Relaxed structures from a DFT study of F at the coincidence interface of Ir(111) with N-terminated TiN(111)

They can include metastable forms and reference structures, such as a clean host or a free molecule. Learned potentials proposed many of the starting structures, and made any amorphous part.

A periodic cell (FIr92N52Ti39), relaxed in r2SCAN with the first 42 atoms held:
184
Lattice="10.8748 0 0 -5.4374 9.4178 0 0.0246 1.0838 21.7513" pbc="T T T"
Ti 7.55 0.943 17.796
Ti -0.409 1.743 17.827
Ti 2.505 2.425 17.762
Ti 5.468 3.04 17.786
Ti 0.479 4.67 17.812
Ti 3.389 5.272 17.8
Ti 1.255 7.512 17.805
Ti 4.16 8.182 17.803
Ti -3.866 8.955 17.81
Ti -0.899 9.644 17.826
Ti 8.428 3.881 17.874
Ti 6.262 5.952 17.871
Ti -1.74 6.808 17.893
N 5.825 1.366 18.747
N 0.884 2.955 18.691
N 3.794 3.553 18.684
N -2.586 10.158 18.69
N 8.801 2.199 18.814
N 6.695 4.219 18.769
N -1.159 5.136 18.775
N 1.765 5.807 18.752
N 4.616 6.474 18.802
N -3.465 7.292 18.777
N -0.461 7.974 18.8
N 5.375 9.483 18.754
N 2.506 8.688 18.97
Ir 9.23 3.09 20.644
Ir 5.172 5.687 20.643
Ir -1.414 7.909 20.645
Ir 1.109 3.146 20.675
Ir 3.842 3.274 20.67
Ir 6.533 3.368 20.664
Ir -0.319 5.431 20.665
Ir 2.393 5.567 20.666
Ir 1.184 7.924 20.712
Ir 3.858 7.929 20.713
Ir 6.763 7.881 20.669
Ir 2.51 10.25 20.707
Ir 5.287 10.157 20.667
Ir -2.848 10.258 20.674
Ir -0.138 10.369 20.663
Ir 7.953 5.562 20.823
Ir -0.236 1.305 1.11
Ir 2.486 1.336 1.101
Ir 7.884 1.316 1.104
Ir 5.179 1.366 1.11
Ir -1.608 3.641 1.147
Ir 1.104 3.656 1.111
Ir 3.818 3.7 1.114
Ir 6.519 3.715 1.148
Ir -0.208 6.022 1.106
Ir 2.48 6.023 1.139
Ir 5.212 6.069 1.11
Ir -4.266 8.395 1.109
Ir -1.565 8.404 1.113
Ir 1.119 8.402 1.134
Ir 3.861 8.389 1.132
Ir -2.901 6.061 1.151
Ir 3.825 0.548 3.331
Ir 6.555 0.542 3.317
Ir 9.272 0.537 3.322
Ir 1.115 0.552 3.326
Ir -0.25 2.894 3.327
Ir 2.467 2.902 3.343
Ir 5.197 2.892 3.345
Ir 7.911 2.886 3.336
Ir 6.562 5.244 3.34
Ir 1.123 5.256 3.323
Ir 3.847 5.263 3.336
Ir -0.226 7.613 3.345
Ir 2.49 7.607 3.323
Ir 5.21 7.61 3.316
Ir -1.596 5.24 3.363
Ir -2.961 7.608 3.354
Ir -1.598 6.816 5.535
Ir 6.56 6.806 5.55
Ir -0.263 9.178 5.548
Ir 1.119 2.115 5.569
Ir 3.817 2.111 5.562
Ir 6.538 2.102 5.565
Ir 9.272 2.102 5.557
Ir -0.226 4.466 5.55
Ir 2.484 4.474 5.558
Ir 5.199 4.453 5.559
Ir 7.927 4.451 5.56
Ir 1.121 6.829 5.551
Ir 3.845 6.815 5.568
Ir -2.977 9.172 5.551
Ir 2.474 9.175 5.557
Ir 5.186 9.171 5.551
Ir 3.836 3.679 7.702
Ir -0.261 1.336 7.773
Ir 2.427 1.331 7.795
Ir 5.119 1.334 7.774
Ir 7.892 1.301 7.773
Ir -1.569 3.649 7.772
Ir 6.566 3.634 7.78
Ir 1.165 3.723 7.78
Ir -2.946 5.993 7.762
Ir 5.212 5.97 7.77
Ir -0.233 6.058 7.758
Ir 2.498 6.062 7.781
Ir -4.367 8.363 7.766
Ir -1.651 8.377 7.76
Ir 1.102 8.427 7.765
Ir 3.845 8.387 7.772
F 3.886 3.7 9.652
Ir 6.357 0.736 9.935
Ir 8.144 2.693 9.937
Ir 0.012 2.918 9.929
Ir 6.69 5.051 9.935
Ir -1.507 5.2 9.929
Ir 1.182 5.448 9.928
Ir 5.074 7.322 9.944
Ir -3.067 7.505 9.932
Ir -0.292 7.7 9.926
Ir 2.487 7.885 9.929
Ir -4.633 9.811 9.94
Ir -1.861 9.901 9.937
N 3.012 0.733 11.823
N 5.909 1.427 11.772
N 8.762 2.168 11.766
N 0.808 2.907 11.778
N 6.68 4.419 11.818
N 1.66 5.752 11.827
N 4.64 6.574 11.765
N 2.568 8.683 11.76
N 5.457 9.475 11.754
N -1.28 5.097 11.906
N -3.299 7.287 11.9
N -0.38 7.936 11.902
N 3.782 3.631 11.959
Ti 1.3 1.213 12.708
Ti 4.256 1.974 12.702
Ti 7.114 2.703 12.713
Ti -0.855 3.364 12.75
Ti 2.117 4.054 12.709
Ti 4.983 4.877 12.711
Ti 2.939 7 12.718
Ti 5.867 7.787 12.749
Ti 0.903 9.174 12.745
Ti 7.93 5.594 12.815
Ti 0.021 6.24 12.809
Ti -2.024 8.471 12.803
Ti 3.782 9.921 12.785
N 7.543 0.96 14.076
N -0.419 1.709 14.073
N 2.503 2.413 14.093
N 5.475 3.133 14.097
N 8.367 3.869 14.114
N 0.417 4.592 14.122
N 3.365 5.337 14.091
N 6.283 6.053 14.125
N -1.667 6.77 14.15
N 1.28 7.487 14.105
N 4.202 8.222 14.072
N -3.758 8.953 14.106
N -0.815 9.659 14.113
Ti 5.878 1.402 15.273
Ti 8.757 2.167 15.298
Ti 0.81 2.913 15.259
Ti 3.792 3.632 15.259
Ti 6.697 4.334 15.308
Ti -1.26 5.085 15.332
Ti 1.726 5.81 15.29
Ti 4.627 6.56 15.287
Ti -3.352 7.264 15.329
Ti -0.382 7.949 15.325
Ti 2.534 8.685 15.29
Ti 5.415 9.455 15.284
Ti -2.506 10.148 15.27
N 1.247 1.22 16.449
N 4.189 1.923 16.44
N 2.114 4.112 16.444
N 7.121 2.639 16.49
N -0.835 3.389 16.484
N 5.029 4.824 16.471
N 7.946 5.558 16.529
N 0.022 6.29 16.5
N 2.939 7.01 16.502
N 5.841 7.74 16.493
N -2.092 8.456 16.488
N 0.852 9.169 16.505
N 3.762 9.903 16.504

A periodic cell (FIr93N52Ti39), relaxed in r2SCAN with the first 42 atoms held:
185
Lattice="10.8748 0 0 -5.4374 9.4178 0 0.0246 1.0838 21.7513" pbc="T T T"
Ti 7.55 0.943 17.796
Ti -0.409 1.743 17.827
Ti 2.505 2.425 17.762
Ti 5.468 3.04 17.786
Ti 0.479 4.67 17.812
Ti 3.389 5.272 17.8
Ti 1.255 7.512 17.805
Ti 4.16 8.182 17.803
Ti -3.866 8.955 17.81
Ti -0.899 9.644 17.826
Ti 8.428 3.881 17.874
Ti 6.262 5.952 17.871
Ti -1.74 6.808 17.893
N 5.825 1.366 18.747
N 0.884 2.955 18.691
N 3.794 3.553 18.684
N -2.586 10.158 18.69
N 8.801 2.199 18.814
N 6.695 4.219 18.769
N -1.159 5.136 18.775
N 1.765 5.807 18.752
N 4.616 6.474 18.802
N -3.465 7.292 18.777
N -0.461 7.974 18.8
N 5.375 9.483 18.754
N 2.506 8.688 18.97
Ir 9.23 3.09 20.644
Ir 5.172 5.687 20.643
Ir -1.414 7.909 20.645
Ir 1.109 3.146 20.675
Ir 3.842 3.274 20.67
Ir 6.533 3.368 20.664
Ir -0.319 5.431 20.665
Ir 2.393 5.567 20.666
Ir 1.184 7.924 20.712
Ir 3.858 7.929 20.713
Ir 6.763 7.881 20.669
Ir 2.51 10.25 20.707
Ir 5.287 10.157 20.667
Ir -2.848 10.258 20.674
Ir -0.138 10.369 20.663
Ir 7.953 5.562 20.823
Ir -0.239 1.318 1.111
Ir 2.483 1.349 1.099
Ir 7.883 1.329 1.103
Ir 5.177 1.378 1.105
Ir -1.607 3.654 1.147
Ir 1.101 3.675 1.107
Ir 3.816 3.719 1.111
Ir 6.519 3.73 1.142
Ir -0.202 6.036 1.103
Ir 2.472 6.041 1.137
Ir 5.209 6.085 1.107
Ir -4.267 8.409 1.109
Ir -1.564 8.42 1.114
Ir 1.119 8.414 1.136
Ir 3.857 8.401 1.133
Ir -2.9 6.074 1.15
Ir 1.113 0.578 3.329
Ir 3.819 0.575 3.339
Ir 6.546 0.572 3.314
Ir 9.273 0.565 3.316
Ir -0.255 2.919 3.33
Ir 2.464 2.931 3.324
Ir 5.182 2.924 3.321
Ir 7.907 2.915 3.337
Ir 1.113 5.277 3.344
Ir 3.85 5.294 3.334
Ir 6.568 5.275 3.328
Ir -2.961 7.63 3.349
Ir -0.234 7.637 3.347
Ir 2.486 7.641 3.337
Ir 5.211 7.638 3.318
Ir -1.601 5.27 3.35
Ir 3.805 2.148 5.547
Ir 6.523 2.138 5.529
Ir 2.482 4.521 5.536
Ir 5.192 4.497 5.536
Ir -1.6 6.852 5.548
Ir -0.268 9.199 5.542
Ir 2.466 9.213 5.549
Ir 9.26 2.145 5.559
Ir 1.107 2.153 5.56
Ir -0.23 4.502 5.557
Ir 7.919 4.494 5.577
Ir 6.558 6.843 5.554
Ir 1.121 6.864 5.555
Ir 3.845 6.862 5.564
Ir -2.984 9.209 5.566
Ir 5.191 9.214 5.556
Ir 5.109 1.355 7.721
Ir 7.854 1.377 7.734
Ir 3.857 3.73 7.729
Ir 6.551 3.68 7.679
Ir -0.286 1.387 7.779
Ir 2.412 1.401 7.797
Ir -1.584 3.701 7.788
Ir 1.183 3.787 7.777
Ir -2.935 6.031 7.777
Ir 5.198 5.987 7.772
Ir -0.222 6.101 7.778
Ir 2.514 6.129 7.777
Ir -4.366 8.39 7.771
Ir -1.66 8.435 7.79
Ir 3.838 8.442 7.763
Ir 1.097 8.46 7.763
F 6.267 3 9.841
Ir 6.32 0.739 9.914
Ir 2.776 3.183 9.917
Ir -1.487 5.252 9.927
Ir 1.224 5.448 9.93
Ir 5.063 7.295 9.95
Ir -3.081 7.524 9.946
Ir -0.265 7.766 9.937
Ir 3.54 0.609 9.968
Ir 9.044 1.149 10.006
Ir 0.082 2.953 9.964
Ir 6.709 5.144 9.967
Ir 2.506 7.998 9.963
Ir -4.711 9.764 9.989
N 3.749 3.594 11.662
N 5.949 1.342 11.807
N 8.764 2.085 11.753
N 0.794 2.854 11.827
N 6.727 4.388 11.823
N 1.661 5.734 11.845
N 4.644 6.539 11.763
N 5.494 9.407 11.84
N 2.997 0.668 11.874
N -1.278 5.063 11.893
N -3.3 7.271 11.914
N -0.36 7.904 11.921
N 2.529 8.61 11.858
Ti 4.271 1.911 12.627
Ti 4.988 4.816 12.624
Ti 7.127 2.655 12.731
Ti -0.879 3.32 12.743
Ti 2.096 4.031 12.706
Ti 2.953 6.937 12.727
Ti 1.304 1.159 12.771
Ti 7.932 5.562 12.805
Ti 0.014 6.199 12.806
Ti 5.877 7.73 12.81
Ti -2.008 8.415 12.803
Ti 0.9 9.12 12.826
Ti 3.781 9.866 12.785
N 5.446 3.109 14.034
N 7.551 0.933 14.104
N -0.416 1.675 14.1
N 2.523 2.402 14.068
N 8.372 3.828 14.098
N 0.425 4.563 14.116
N 3.38 5.283 14.059
N 6.291 6.019 14.114
N 1.28 7.447 14.136
N 4.207 8.184 14.104
N -3.749 8.921 14.134
N -0.813 9.637 14.116
N -1.66 6.741 14.158
Ti 3.806 3.6 15.217
Ti 5.877 1.391 15.281
Ti 8.759 2.142 15.303
Ti 0.815 2.902 15.271
Ti 6.7 4.319 15.291
Ti -1.259 5.055 15.325
Ti 1.729 5.787 15.29
Ti 4.635 6.509 15.297
Ti -3.346 7.24 15.338
Ti -0.384 7.929 15.343
Ti 2.547 8.655 15.307
Ti 5.42 9.428 15.306
Ti -2.494 10.133 15.268
N 4.194 1.909 16.438
N 2.116 4.092 16.438
N 1.25 1.208 16.453
N 7.119 2.627 16.487
N -0.832 3.376 16.486
N 5.031 4.805 16.467
N 7.948 5.539 16.529
N 0.028 6.273 16.499
N 2.943 6.986 16.506
N 5.842 7.719 16.499
N -2.086 8.438 16.492
N 0.853 9.159 16.509
N 3.763 9.888 16.513

A periodic cell (FIr93N52Ti39), relaxed in r2SCAN with the first 42 atoms held:
185
Lattice="10.8748 0 0 -5.4374 9.4178 0 0.0246 1.0838 21.7513" pbc="T T T"
Ti 7.55 0.943 17.796
Ti -0.409 1.743 17.827
Ti 2.505 2.425 17.762
Ti 5.468 3.04 17.786
Ti 0.479 4.67 17.812
Ti 3.389 5.272 17.8
Ti 1.255 7.512 17.805
Ti 4.16 8.182 17.803
Ti -3.866 8.955 17.81
Ti -0.899 9.644 17.826
Ti 8.428 3.881 17.874
Ti 6.262 5.952 17.871
Ti -1.74 6.808 17.893
N 5.825 1.366 18.747
N 0.884 2.955 18.691
N 3.794 3.553 18.684
N -2.586 10.158 18.69
N 8.801 2.199 18.814
N 6.695 4.219 18.769
N -1.159 5.136 18.775
N 1.765 5.807 18.752
N 4.616 6.474 18.802
N -3.465 7.292 18.777
N -0.461 7.974 18.8
N 5.375 9.483 18.754
N 2.506 8.688 18.97
Ir 9.23 3.09 20.644
Ir 5.172 5.687 20.643
Ir -1.414 7.909 20.645
Ir 1.109 3.146 20.675
Ir 3.842 3.274 20.67
Ir 6.533 3.368 20.664
Ir -0.319 5.431 20.665
Ir 2.393 5.567 20.666
Ir 1.184 7.924 20.712
Ir 3.858 7.929 20.713
Ir 6.763 7.881 20.669
Ir 2.51 10.25 20.707
Ir 5.287 10.157 20.667
Ir -2.848 10.258 20.674
Ir -0.138 10.369 20.663
Ir 7.953 5.562 20.823
Ir -0.233 1.3 1.114
Ir 2.488 1.324 1.097
Ir 7.886 1.31 1.105
Ir 5.178 1.357 1.105
Ir -1.604 3.635 1.146
Ir 1.105 3.65 1.113
Ir 3.82 3.691 1.112
Ir 6.522 3.708 1.145
Ir -0.202 6.016 1.109
Ir 2.48 6.018 1.133
Ir 5.216 6.066 1.103
Ir -4.264 8.393 1.108
Ir -1.565 8.407 1.111
Ir 1.12 8.396 1.136
Ir 3.862 8.385 1.131
Ir -2.898 6.058 1.151
Ir 1.113 0.539 3.34
Ir 6.558 0.531 3.314
Ir 9.273 0.529 3.317
Ir -0.251 2.886 3.334
Ir 2.467 2.893 3.336
Ir 5.201 2.883 3.336
Ir 7.914 2.879 3.338
Ir 1.13 5.245 3.333
Ir 3.856 5.24 3.313
Ir 6.574 5.239 3.329
Ir -2.952 7.596 3.346
Ir -0.227 7.602 3.342
Ir 2.491 7.595 3.323
Ir 5.212 7.594 3.315
Ir 3.836 0.538 3.358
Ir -1.594 5.236 3.356
Ir 5.219 4.434 5.545
Ir 2.491 4.464 5.543
Ir -1.591 6.811 5.549
Ir 3.861 6.795 5.532
Ir 6.579 6.799 5.539
Ir 5.194 9.158 5.541
Ir 1.112 2.098 5.566
Ir 3.823 2.105 5.552
Ir 6.544 2.084 5.553
Ir 9.264 2.092 5.559
Ir 7.939 4.441 5.57
Ir -0.221 4.452 5.561
Ir 1.122 6.813 5.564
Ir -2.971 9.167 5.558
Ir -0.256 9.168 5.558
Ir 2.47 9.155 5.557
Ir 3.879 3.671 7.748
Ir 5.246 5.931 7.737
Ir 2.532 6.051 7.677
Ir 3.842 8.349 7.72
Ir -0.263 1.309 7.762
Ir 2.427 1.349 7.8
Ir 5.135 1.327 7.774
Ir 7.881 1.259 7.782
Ir -1.554 3.644 7.767
Ir 6.579 3.609 7.777
Ir 1.195 3.718 7.78
Ir -2.944 5.991 7.774
Ir -0.22 6.059 7.78
Ir -4.357 8.364 7.763
Ir -1.652 8.386 7.785
Ir 1.096 8.387 7.794
F 3.061 6.319 9.808
Ir 6.303 0.738 9.948
Ir 2.759 3.101 9.935
Ir 6.679 4.997 9.924
Ir -1.505 5.18 9.941
Ir 5.107 7.285 9.928
Ir -3.115 7.512 9.944
Ir -0.336 7.69 9.927
Ir 3.553 0.541 9.968
Ir 8.201 2.669 9.967
Ir 0.043 2.899 9.951
Ir 1.105 5.338 9.981
Ir 3.375 9.443 10.011
Ir -4.771 9.744 9.995
N 3.726 3.63 11.655
N 2.615 8.732 11.732
N 5.91 1.431 11.765
N 8.748 2.23 11.846
N 0.762 2.885 11.834
N 6.655 4.427 11.816
N 1.642 5.812 11.849
N 4.656 6.622 11.791
N 2.978 0.686 11.868
N -1.311 5.096 11.925
N -3.312 7.291 11.92
N -0.377 7.947 11.889
N 5.498 9.458 11.873
Ti 4.24 1.944 12.628
Ti 4.931 4.876 12.628
Ti 7.083 2.72 12.727
Ti 2.067 4.094 12.657
Ti 2.941 7.045 12.743
Ti 0.924 9.172 12.744
Ti 1.3 1.214 12.768
Ti -0.88 3.391 12.822
Ti 7.904 5.598 12.815
Ti 0.002 6.252 12.79
Ti 5.877 7.777 12.819
Ti -2.014 8.448 12.816
Ti 3.786 9.94 12.793
N 5.431 3.145 14.049
N 3.368 5.322 14.039
N 7.537 0.975 14.095
N -0.422 1.722 14.117
N 2.512 2.441 14.067
N 8.348 3.882 14.134
N 0.417 4.612 14.116
N 6.275 6.054 14.129
N 1.285 7.509 14.091
N 4.193 8.233 14.1
N -3.75 8.954 14.143
N -0.814 9.674 14.098
N -1.67 6.776 14.159
Ti 3.783 3.643 15.212
Ti 5.86 1.414 15.267
Ti 8.746 2.18 15.315
Ti 0.82 2.935 15.279
Ti 6.685 4.35 15.302
Ti -1.261 5.106 15.344
Ti 1.723 5.822 15.272
Ti 4.622 6.553 15.298
Ti -3.351 7.274 15.345
Ti -0.369 7.964 15.317
Ti 2.533 8.696 15.301
Ti 5.408 9.468 15.307
Ti -2.498 10.154 15.273
N 4.189 1.93 16.433
N 2.112 4.119 16.44
N 1.252 1.231 16.454
N 7.11 2.645 16.49
N -0.835 3.398 16.489
N 5.021 4.829 16.464
N 7.942 5.561 16.533
N 0.023 6.298 16.5
N 2.936 7.012 16.5
N 5.836 7.74 16.501
N -2.092 8.463 16.49
N 0.848 9.178 16.504
N 3.758 9.91 16.514

A periodic cell (Ir93N52Ti39), relaxed in r2SCAN with the first 42 atoms held:
184
Lattice="10.8748 0 0 -5.4374 9.4178 0 0.0246 1.0838 21.7513" pbc="T T T"
Ti 7.55 0.943 17.796
Ti -0.409 1.743 17.827
Ti 2.505 2.425 17.762
Ti 5.468 3.04 17.786
Ti 0.479 4.67 17.812
Ti 3.389 5.272 17.8
Ti 1.255 7.512 17.805
Ti 4.16 8.182 17.803
Ti -3.866 8.955 17.81
Ti -0.899 9.644 17.826
Ti 8.428 3.881 17.874
Ti 6.262 5.952 17.871
Ti -1.74 6.808 17.893
N 5.825 1.366 18.747
N 0.884 2.955 18.691
N 3.794 3.553 18.684
N -2.586 10.158 18.69
N 8.801 2.199 18.814
N 6.695 4.219 18.769
N -1.159 5.136 18.775
N 1.765 5.807 18.752
N 4.616 6.474 18.802
N -3.465 7.292 18.777
N -0.461 7.974 18.8
N 5.375 9.483 18.754
N 2.506 8.688 18.97
Ir 9.23 3.09 20.644
Ir 5.172 5.687 20.643
Ir -1.414 7.909 20.645
Ir 1.109 3.146 20.675
Ir 3.842 3.274 20.67
Ir 6.533 3.368 20.664
Ir -0.319 5.431 20.665
Ir 2.393 5.567 20.666
Ir 1.184 7.924 20.712
Ir 3.858 7.929 20.713
Ir 6.763 7.881 20.669
Ir 2.51 10.25 20.707
Ir 5.287 10.157 20.667
Ir -2.848 10.258 20.674
Ir -0.138 10.369 20.663
Ir 7.953 5.562 20.823
Ir -0.236 1.298 1.115
Ir 2.486 1.326 1.103
Ir 7.885 1.308 1.107
Ir 5.177 1.356 1.111
Ir -1.607 3.634 1.148
Ir 1.102 3.648 1.114
Ir 3.818 3.689 1.113
Ir 6.519 3.707 1.147
Ir -0.205 6.015 1.109
Ir 2.478 6.017 1.135
Ir 5.212 6.065 1.105
Ir -4.268 8.392 1.113
Ir -1.565 8.404 1.117
Ir 1.118 8.395 1.138
Ir 3.859 8.382 1.134
Ir -2.901 6.056 1.154
Ir 1.106 0.535 3.346
Ir 6.555 0.529 3.319
Ir 9.27 0.525 3.323
Ir -0.257 2.883 3.336
Ir 2.462 2.89 3.342
Ir 5.196 2.881 3.341
Ir 7.909 2.878 3.341
Ir 1.125 5.242 3.332
Ir 3.853 5.239 3.321
Ir 6.568 5.238 3.334
Ir -0.23 7.601 3.349
Ir 2.489 7.591 3.331
Ir 5.207 7.593 3.318
Ir 3.83 0.536 3.362
Ir -1.6 5.235 3.359
Ir -2.96 7.594 3.351
Ir 2.486 4.458 5.54
Ir 1.103 2.094 5.57
Ir 3.817 2.104 5.561
Ir 6.538 2.081 5.559
Ir 9.257 2.085 5.564
Ir 5.209 4.436 5.554
Ir 7.93 4.441 5.575
Ir -0.228 4.45 5.557
Ir -1.6 6.811 5.551
Ir 1.116 6.811 5.557
Ir 3.836 6.781 5.555
Ir 6.56 6.794 5.553
Ir 2.464 9.147 5.564
Ir 5.177 9.143 5.559
Ir -2.979 9.166 5.56
Ir -0.259 9.165 5.569
Ir -0.275 1.303 7.761
Ir 2.415 1.345 7.805
Ir 5.127 1.325 7.78
Ir 7.879 1.251 7.787
Ir -1.564 3.64 7.77
Ir 6.571 3.61 7.778
Ir 1.182 3.717 7.78
Ir 3.87 3.669 7.754
Ir 5.204 5.927 7.778
Ir -2.954 5.992 7.771
Ir 2.492 6.032 7.753
Ir -0.227 6.051 7.778
Ir 3.823 8.303 7.76
Ir -4.365 8.357 7.772
Ir -1.659 8.388 7.782
Ir 1.093 8.38 7.802
Ir 6.304 0.735 9.95
Ir 2.759 3.13 9.938
Ir 6.688 5.003 9.927
Ir -1.519 5.185 9.937
Ir 1.17 5.378 9.926
Ir 5.114 7.299 9.927
Ir -3.085 7.522 9.943
Ir -0.334 7.691 9.924
Ir 3.558 0.551 9.966
Ir 8.204 2.665 9.97
Ir 0.049 2.904 9.952
Ir 3.371 9.43 10.02
Ir -4.769 9.753 9.992
N 3.738 3.635 11.651
N 4.615 6.612 11.738
N 2.61 8.746 11.742
N 5.917 1.439 11.766
N 8.759 2.237 11.846
N 0.781 2.898 11.824
N 6.669 4.429 11.818
N 1.701 5.837 11.775
N 2.987 0.691 11.867
N -1.286 5.105 11.913
N -3.306 7.291 11.912
N -0.366 7.956 11.884
N 5.5 9.458 11.865
Ti 4.245 1.952 12.628
Ti 4.941 4.885 12.618
Ti 7.092 2.725 12.73
Ti 2.082 4.108 12.655
Ti 2.951 7.055 12.747
Ti 0.927 9.184 12.747
Ti 1.308 1.216 12.761
Ti -0.865 3.399 12.815
Ti 7.921 5.6 12.815
Ti 0.033 6.263 12.763
Ti 5.874 7.773 12.806
Ti -2.01 8.447 12.812
Ti 3.791 9.947 12.793
N 5.436 3.147 14.049
N 3.374 5.326 14.035
N 7.543 0.98 14.097
N -0.413 1.726 14.112
N 2.519 2.445 14.061
N 8.358 3.888 14.129
N 0.433 4.621 14.099
N 6.275 6.056 14.115
N -1.661 6.778 14.15
N 1.288 7.509 14.087
N 4.2 8.235 14.094
N -3.748 8.954 14.133
N -0.81 9.676 14.098
Ti 3.789 3.645 15.209
Ti 5.865 1.416 15.268
Ti 8.753 2.187 15.314
Ti 0.829 2.939 15.271
Ti 6.69 4.356 15.297
Ti -1.252 5.11 15.335
Ti 1.726 5.824 15.269
Ti 4.626 6.552 15.293
Ti -3.349 7.276 15.338
Ti -0.366 7.965 15.312
Ti 2.54 8.697 15.299
Ti 5.413 9.469 15.3
Ti -2.494 10.156 15.268
N 4.191 1.93 16.431
N 2.116 4.121 16.438
N 1.255 1.233 16.45
N 7.114 2.647 16.488
N -0.831 3.4 16.486
N 5.025 4.831 16.463
N 7.946 5.563 16.529
N 0.027 6.299 16.497
N 2.939 7.013 16.499
N 5.84 7.741 16.496
N -2.09 8.463 16.486
N 0.851 9.179 16.502
N 3.762 9.912 16.511

A periodic cell (FIr93N52Ti39), relaxed in r2SCAN with the first 42 atoms held:
185
Lattice="10.8748 0 0 -5.4374 9.4178 0 0.0246 1.0838 21.7513" pbc="T T T"
Ti 7.55 0.943 17.796
Ti -0.409 1.743 17.827
Ti 2.505 2.425 17.762
Ti 5.468 3.04 17.786
Ti 0.479 4.67 17.812
Ti 3.389 5.272 17.8
Ti 1.255 7.512 17.805
Ti 4.16 8.182 17.803
Ti -3.866 8.955 17.81
Ti -0.899 9.644 17.826
Ti 8.428 3.881 17.874
Ti 6.262 5.952 17.871
Ti -1.74 6.808 17.893
N 5.825 1.366 18.747
N 0.884 2.955 18.691
N 3.794 3.553 18.684
N -2.586 10.158 18.69
N 8.801 2.199 18.814
N 6.695 4.219 18.769
N -1.159 5.136 18.775
N 1.765 5.807 18.752
N 4.616 6.474 18.802
N -3.465 7.292 18.777
N -0.461 7.974 18.8
N 5.375 9.483 18.754
N 2.506 8.688 18.97
Ir 9.23 3.09 20.644
Ir 5.172 5.687 20.643
Ir -1.414 7.909 20.645
Ir 1.109 3.146 20.675
Ir 3.842 3.274 20.67
Ir 6.533 3.368 20.664
Ir -0.319 5.431 20.665
Ir 2.393 5.567 20.666
Ir 1.184 7.924 20.712
Ir 3.858 7.929 20.713
Ir 6.763 7.881 20.669
Ir 2.51 10.25 20.707
Ir 5.287 10.157 20.667
Ir -2.848 10.258 20.674
Ir -0.138 10.369 20.663
Ir 7.953 5.562 20.823
Ir -0.216 1.334 1.108
Ir 7.906 1.347 1.105
Ir 2.506 1.367 1.099
Ir 5.205 1.405 1.108
Ir 1.125 3.686 1.11
Ir 3.845 3.734 1.107
Ir 6.538 3.749 1.145
Ir -2.876 6.088 1.149
Ir -0.182 6.051 1.111
Ir 2.502 6.056 1.139
Ir 5.237 6.099 1.102
Ir -4.245 8.424 1.106
Ir -1.542 8.444 1.113
Ir 1.141 8.435 1.135
Ir 3.883 8.418 1.132
Ir -1.585 3.67 1.15
Ir 1.162 0.608 3.322
Ir 3.873 0.614 3.33
Ir 6.588 0.598 3.311
Ir 9.309 0.591 3.313
Ir -0.208 2.949 3.327
Ir 7.955 2.942 3.341
Ir 2.514 2.964 3.324
Ir 1.165 5.309 3.336
Ir 3.89 5.323 3.333
Ir 6.612 5.318 3.341
Ir -2.905 7.668 3.33
Ir -0.195 7.672 3.341
Ir 2.523 7.662 3.324
Ir 5.253 7.67 3.316
Ir 5.243 2.963 3.368
Ir -1.555 5.301 3.357
Ir 2.552 4.563 5.546
Ir 6.626 6.89 5.542
Ir -0.204 9.249 5.55
Ir 5.252 9.25 5.523
Ir 1.194 2.204 5.551
Ir 3.89 2.201 5.555
Ir 6.603 2.177 5.553
Ir 9.335 2.184 5.559
Ir -0.172 4.542 5.559
Ir 5.27 4.546 5.561
Ir 7.98 4.528 5.567
Ir -1.54 6.889 5.556
Ir 1.177 6.902 5.558
Ir 3.905 6.904 5.55
Ir -2.911 9.259 5.553
Ir 2.519 9.255 5.551
Ir -0.163 1.389 7.654
Ir 3.921 8.507 7.74
Ir 5.213 1.442 7.775
Ir 7.968 1.386 7.776
Ir 2.533 1.468 7.773
Ir -1.498 3.73 7.776
Ir 6.641 3.711 7.784
Ir 1.253 3.808 7.77
Ir 3.955 3.81 7.772
Ir -2.883 6.083 7.783
Ir -0.152 6.136 7.772
Ir 5.322 6.122 7.769
Ir 2.604 6.183 7.775
Ir -4.261 8.483 7.751
Ir -1.589 8.492 7.779
Ir 1.145 8.519 7.77
F 0.037 1.097 9.747
Ir 3.625 0.623 9.946
Ir 6.425 0.791 9.925
Ir 2.796 3.191 9.946
Ir 6.696 5.083 9.936
Ir -1.465 5.282 9.938
Ir 1.326 5.491 9.947
Ir -3.007 7.593 9.925
Ir -0.26 7.765 9.934
Ir 2.526 7.961 9.92
Ir 8.19 2.789 9.954
Ir 0.051 3.189 10.002
Ir 4.1 5.758 10.011
Ir 5.247 8.189 9.977
N 2.846 0.628 11.788
N 5.862 1.356 11.765
N 8.718 2.103 11.777
N 0.741 2.781 11.829
N 3.641 3.493 11.757
N 6.622 4.336 11.798
N 2.496 8.593 11.813
N 5.364 9.213 11.768
N -1.341 5.054 11.919
N 1.577 5.684 11.915
N 4.5 6.407 11.867
N -3.385 7.206 11.856
N -0.426 7.887 11.907
Ti 4.156 1.805 12.643
Ti 1.16 1.051 12.749
Ti 7.055 2.635 12.696
Ti 4.894 4.698 12.673
Ti -0.928 3.308 12.768
Ti 1.99 3.954 12.767
Ti 7.855 5.526 12.799
Ti -0.064 6.196 12.82
Ti 2.847 6.9 12.788
Ti 5.772 7.631 12.803
Ti -2.118 8.375 12.766
Ti 0.85 9.108 12.773
Ti 3.722 9.835 12.77
N 7.495 0.905 14.078
N -0.471 1.624 14.066
N 2.458 2.343 14.073
N 5.398 3.076 14.06
N 8.319 3.812 14.108
N 0.367 4.531 14.129
N 3.31 5.237 14.104
N 6.242 5.976 14.131
N 1.222 7.436 14.133
N 4.138 8.141 14.108
N -3.809 8.872 14.103
N -0.878 9.612 14.085
N -1.72 6.724 14.15
Ti 3.747 3.568 15.24
Ti 5.834 1.369 15.268
Ti 8.723 2.107 15.286
Ti 0.761 2.844 15.272
Ti 6.666 4.293 15.299
Ti -1.294 5.035 15.333
Ti 1.677 5.756 15.309
Ti 4.591 6.482 15.312
Ti -3.385 7.22 15.329
Ti -0.435 7.922 15.326
Ti 2.497 8.637 15.306
Ti 5.372 9.388 15.297
Ti -2.549 10.107 15.255
N 4.16 1.884 16.436
N 2.083 4.072 16.444
N 1.217 1.181 16.453
N 7.087 2.603 16.482
N -0.867 3.356 16.485
N 5.004 4.78 16.471
N 7.92 5.52 16.528
N -0.007 6.263 16.5
N 2.913 6.973 16.508
N 5.815 7.697 16.502
N -2.119 8.422 16.49
N 0.821 9.146 16.503
N 3.734 9.869 16.51
